Relaxed surfaces of Cd3I6O3H12Cl4F2 (Cm)

Miller indices refer to the conventional cell with roughly a = 7.3 Å, b = 4.3 Å, c = 39.2 Å, beta = 91.2°. A slab's termination, or an adsorbate's site, needn't be the most stable one. Unless it was free, the lattice is the bulk crystal's, which may come from another functional.

A (001) slab (3 Cd, 4 Cl, 2 F, 12 H, 6 I and 3 O atoms), relaxed in r2SCAN with the first 20 atoms held:
30
Lattice="4.2528 0 0 2.0905 3.7035 0 0 0 51.0603" pbc="T T F"
I 1.072 0.626 14.416
Cd 5.301 3.095 16.141
I 3.188 1.861 17.866
I 1.067 0.623 21.645
Cd 5.297 3.093 23.371
I 3.183 1.858 25.092
O 5.316 3.104 28.093
H 5.324 2.177 28.537
H 4.513 3.566 28.537
H 6.116 3.571 28.535
Cl 1.099 0.642 29.557
H 2.007 1.172 32.314
Cl 3.059 1.786 32.717
Cl 0.939 0.548 35.764
H 1.923 1.123 36.373
F 2.693 1.572 38.154
H 3.969 2.317 38.347
H 2.725 0.099 38.364
H 1.426 2.324 38.364
O 4.82 2.814 38.609
I 1.071 0.625 7.191
Cd 5.301 3.095 8.917
I 3.188 1.861 10.643
Cl 0.358 0.209 41.051
H 1.353 0.79 41.637
F 2.124 1.24 43.416
H 3.399 1.985 43.608
H 5.106 1.993 43.64
H 4.246 3.467 43.64
O 4.247 2.48 43.887

A (010) slab (18 Cd, 24 Cl, 12 F, 72 H, 36 I and 18 O atoms), relaxed in r2SCAN with the first 66 atoms held:
180
Lattice="7.3453 0 0 -1.2039 39.6541 0 0 0 26.8138" pbc="T T F"
H 3.227 12.393 10.995
H 3.607 22.22 11.047
H 2.955 27.491 11.046
H 6.899 12.393 11.53
H -0.065 22.22 11.479
H -0.717 27.491 11.479
Cd 7.343 -0.003 12.335
I 4.895 1.723 12.335
I 2.44 5.501 12.335
Cd -0.008 7.227 12.335
I 4.89 8.948 12.335
O 0.014 11.949 12.335
H 0.941 12.392 12.335
Cl 2.477 13.413 12.335
H 3.528 16.17 12.335
Cl 4.746 16.573 12.335
Cl 2.291 19.62 12.335
H 3.431 20.229 12.335
F 4.323 22.01 12.335
H 5.8 22.203 12.335
O -0.56 22.466 12.335
Cl 1.622 24.9 12.335
H 2.774 25.485 12.335
F 3.67 27.276 12.335
H 5.147 27.454 12.335
O 6.13 27.727 12.335
I 1.246 30.7 12.335
Cd 6.143 32.421 12.335
I 3.696 34.147 12.335
I 1.241 37.926 12.335
H 6.899 12.393 13.139
H -0.065 22.22 13.191
H -0.717 27.491 13.191
H 3.607 22.22 13.623
H 2.955 27.491 13.623
H 3.227 12.393 13.674
Cd 3.67 -0.003 14.479
I 1.223 1.723 14.479
I 6.112 5.501 14.479
Cd 3.665 7.227 14.479
I 1.217 8.948 14.479
O 3.687 11.949 14.479
H 4.614 12.392 14.479
Cl 6.15 13.413 14.479
H -0.145 16.17 14.479
Cl 1.074 16.573 14.479
Cl 5.964 19.62 14.479
H -0.242 20.229 14.479
F 0.65 22.01 14.479
H 2.128 22.203 14.479
O 3.113 22.466 14.479
Cl 5.294 24.9 14.479
H 6.447 25.485 14.479
F -0.002 27.276 14.479
H 1.474 27.454 14.479
O 2.457 27.727 14.479
I 4.919 30.7 14.479
Cd 2.471 32.421 14.479
I 0.023 34.147 14.479
I 4.914 37.926 14.479
H 3.227 12.393 15.284
H 3.607 22.22 15.335
H 2.955 27.491 15.335
H 6.899 12.393 15.819
H -0.065 22.22 15.767
H -0.717 27.491 15.767
Cl 5.168 12.942 5.633
H 4.159 12.489 6.387
Cl 1.293 26.301 6.458
Cl 2.05 20.579 6.777
H 6.672 12.286 6.881
H 2.357 26.731 7.072
H 3.128 21.038 7.386
H -0.789 27.217 7.41
Cl 2.715 11.721 7.535
H 0.87 11.947 7.512
O -0.151 11.919 7.643
H -0.115 21.451 7.554
I 5.122 1.48 7.834
I 2.209 5.655 7.846
I 5.114 8.617 7.812
I 3.939 33.901 7.827
I 1.014 38.165 7.838
I 1.038 30.924 7.85
O -0.617 22.047 8.132
F 3.725 27.249 8.118
H 4.826 27.404 8.097
O 6.03 27.674 8.083
H 5.659 21.802 8.192
F 4.4 21.615 8.26
Cd 7.343 -0.003 8.501
Cd -0.013 7.144 8.474
H 6.926 12.425 8.489
Cd 6.16 32.417 8.487
H -0.832 27.533 8.941
H -0.132 22.037 9.035
Cl 1.926 15.33 9.114
H 3.276 11.897 9.359
H 3.654 22.051 9.371
H 2.935 27.475 9.373
H 0.795 15.06 9.662
Cd 3.672 0.002 10.041
Cd 3.668 7.181 10.02
Cl 6.279 13.337 10.004
Cd 2.474 32.433 10.032
H 4.621 12.403 10.138
F 0.664 21.952 10.241
H 2.156 22.184 10.199
O 3.135 22.436 10.176
Cl 5.416 24.82 10.162
H 6.485 25.551 10.227
H 1.444 27.452 10.227
O 2.435 27.729 10.208
I 1.334 1.837 10.295
I 6.002 5.349 10.325
I 1.319 9.015 10.27
O 3.752 11.896 10.261
F 0.018 27.221 10.251
I 4.813 30.59 10.294
I 0.135 34.262 10.291
I 4.8 37.808 10.293
Cl 6.383 19.271 10.403
H 0.032 20.094 10.405
Cl 2.711 19.271 16.411
H 3.705 20.094 16.409
I 5.006 1.837 16.519
I 2.329 5.349 16.489
I 4.991 9.015 16.544
I 1.14 30.59 16.52
I 3.808 34.262 16.523
I 1.128 37.808 16.521
O 0.079 11.896 16.552
F 4.337 21.952 16.573
H 5.829 22.184 16.614
O -0.537 22.436 16.638
H 2.812 25.551 16.587
F 3.69 27.221 16.563
H 5.117 27.452 16.587
O 6.107 27.729 16.605
H 0.949 12.403 16.676
Cl 1.743 24.82 16.652
Cd -0.001 0.002 16.773
Cd -0.004 7.181 16.794
Cl 2.607 13.337 16.81
Cd 6.147 32.433 16.781
H 4.468 15.06 17.152
H -0.018 22.051 17.443
H -0.737 27.475 17.441
H 6.948 11.897 17.454
Cl 5.599 15.33 17.7
H 3.541 22.037 17.779
H 2.841 27.533 17.872
Cd 3.671 -0.003 18.313
Cd 3.66 7.144 18.339
H 3.253 12.425 18.325
Cd 2.488 32.417 18.326
F 0.727 21.615 18.554
H 1.987 21.802 18.622
O 3.055 22.047 18.681
F 0.052 27.249 18.696
H 1.153 27.404 18.717
O 2.358 27.674 18.731
I 1.45 1.48 18.979
I 5.881 5.655 18.967
I 1.441 8.617 19.002
I 4.71 30.924 18.963
I 0.266 33.901 18.987
I 4.686 38.165 18.976
O 3.522 11.919 19.171
Cl 6.388 11.721 19.279
H 4.543 11.947 19.301
H 3.557 21.451 19.26
H -0.544 21.038 19.427
H 2.884 27.217 19.404
H 6.029 26.731 19.742
H 2.999 12.286 19.932
Cl 5.722 20.579 20.036
H 0.486 12.489 20.427
Cl 4.966 26.301 20.356
Cl 1.495 12.942 21.181

A (001) slab (3 Cd, 4 Cl, 2 F, 12 H, 6 I and 3 O atoms), relaxed in r2SCAN with the first 21 atoms held:
30
Lattice="4.2528 0 0 2.0905 3.7035 0 0 0 51.0331" pbc="T T F"
Cl 4.099 2.393 11.814
Cl 1.979 1.155 14.861
H 2.963 1.73 15.47
F 3.733 2.179 17.251
H 5.009 2.924 17.444
H 3.765 0.706 17.461
H 2.466 2.931 17.461
O 5.86 3.421 17.706
Cl 1.401 0.818 20.141
H 2.396 1.399 20.725
F 3.17 1.851 22.516
H 3.202 0.377 22.732
H 1.902 2.603 22.732
H 4.445 2.595 22.694
O 5.293 3.091 22.967
I 1.076 0.628 25.941
Cd 5.305 3.097 27.662
I 3.192 1.864 29.387
I 1.072 0.626 33.167
Cd 5.301 3.095 34.892
I 3.188 1.861 36.617
O 0.016 0.01 7.181
H 0.816 0.476 7.624
H 3.467 0.472 7.626
H 2.115 2.787 7.626
Cl 2.143 1.251 8.647
H 3.049 1.78 11.402
I 1.066 0.622 40.392
Cd 5.295 3.092 42.116
I 3.182 1.858 43.84

A (001) slab (6 Cd, 8 Cl, 4 F, 24 H, 12 I and 6 O atoms), relaxed in r2SCAN with the first 31 atoms held:
60
Lattice="4.2528 0 0 2.0905 3.7035 0 0 0 90.6872" pbc="T T F"
I 1.076 0.628 25.941
Cd 5.305 3.097 27.662
I 3.192 1.864 29.387
I 1.072 0.626 33.167
Cd 5.301 3.095 34.892
I 3.188 1.861 36.617
I 1.067 0.623 40.396
Cd 5.297 3.093 42.122
I 3.183 1.858 43.843
O 5.316 3.104 46.844
H 5.324 2.177 47.288
H 4.513 3.566 47.288
H 6.116 3.571 47.286
Cl 1.099 0.642 48.308
H 2.007 1.172 51.065
Cl 3.059 1.786 51.468
Cl 0.939 0.548 54.515
H 1.923 1.123 55.124
F 2.693 1.572 56.905
H 2.725 0.099 57.115
H 1.426 2.324 57.115
H 3.969 2.317 57.098
O 4.82 2.814 57.36
Cl 0.361 0.211 59.795
H 1.356 0.792 60.379
F 2.13 1.244 62.17
H 3.405 1.988 62.348
H 5.116 1.996 62.386
H 4.252 3.474 62.386
O 4.254 2.483 62.621
I 0.036 0.021 65.595
O 0.016 0.01 7.181
H 0.816 0.476 7.624
H 3.467 0.472 7.626
H 2.115 2.787 7.626
Cl 2.143 1.251 8.647
H 3.049 1.78 11.402
Cl 4.099 2.393 11.814
Cl 1.979 1.155 14.861
H 2.963 1.73 15.47
F 3.733 2.179 17.251
H 5.009 2.924 17.444
H 3.765 0.706 17.461
H 2.466 2.931 17.461
O 5.86 3.421 17.706
Cl 1.401 0.818 20.141
H 2.396 1.399 20.725
F 3.17 1.851 22.516
H 3.202 0.377 22.732
H 1.902 2.603 22.732
H 4.445 2.595 22.694
O 5.293 3.091 22.967
Cd 4.266 2.49 67.316
I 2.152 1.256 69.042
I 0.032 0.019 72.821
Cd 4.262 2.488 74.546
I 2.148 1.254 76.271
I 0.026 0.015 80.046
Cd 4.256 2.485 81.77
I 2.142 1.251 83.494

A (001) slab (6 Cd, 8 Cl, 4 F, 24 H, 12 I and 6 O atoms), relaxed in r2SCAN with the first 31 atoms held:
60
Lattice="4.2528 0 0 2.0905 3.7035 0 0 0 90.7144" pbc="T T F"
I 3.183 1.858 25.092
O 5.316 3.104 28.093
H 5.324 2.177 28.537
H 4.513 3.566 28.537
H 6.116 3.571 28.535
Cl 1.099 0.642 29.557
H 2.007 1.172 32.314
Cl 3.059 1.786 32.717
Cl 0.939 0.548 35.764
H 1.923 1.123 36.373
F 2.693 1.572 38.154
H 3.969 2.317 38.347
H 2.725 0.099 38.364
H 1.426 2.324 38.364
O 4.82 2.814 38.609
Cl 0.361 0.211 41.044
H 1.356 0.792 41.628
F 2.13 1.244 43.419
H 3.405 1.988 43.597
H 5.116 1.996 43.635
H 4.252 3.474 43.635
O 4.254 2.483 43.87
I 0.036 0.021 46.844
Cd 4.266 2.49 48.565
I 2.152 1.256 50.291
I 0.032 0.019 54.07
Cd 4.262 2.488 55.795
I 2.148 1.254 57.52
I 0.027 0.016 61.299
Cd 4.257 2.486 63.025
I 2.143 1.251 64.746
I 1.071 0.625 7.191
Cd 5.301 3.095 8.917
I 3.188 1.861 10.643
I 1.072 0.626 14.416
Cd 5.301 3.095 16.141
I 3.188 1.861 17.866
I 1.067 0.623 21.645
Cd 5.297 3.093 23.371
O 4.276 2.497 67.747
H 4.284 1.57 68.191
H 3.473 2.959 68.191
H 5.077 2.964 68.189
Cl 0.06 0.035 69.211
H 0.967 0.565 71.968
Cl 2.019 1.179 72.371
Cl 6.242 3.645 75.418
H 0.883 0.516 76.027
F 1.654 0.965 77.808
H 2.93 1.71 78.001
H 4.639 1.717 78.018
H 3.776 3.196 78.018
O 3.781 2.207 78.263
Cl 5.662 3.306 80.705
H 0.313 0.183 81.291
F 1.084 0.633 83.071
H 2.36 1.378 83.262
H 4.067 1.386 83.294
H 3.206 2.86 83.294
O 3.207 1.873 83.541
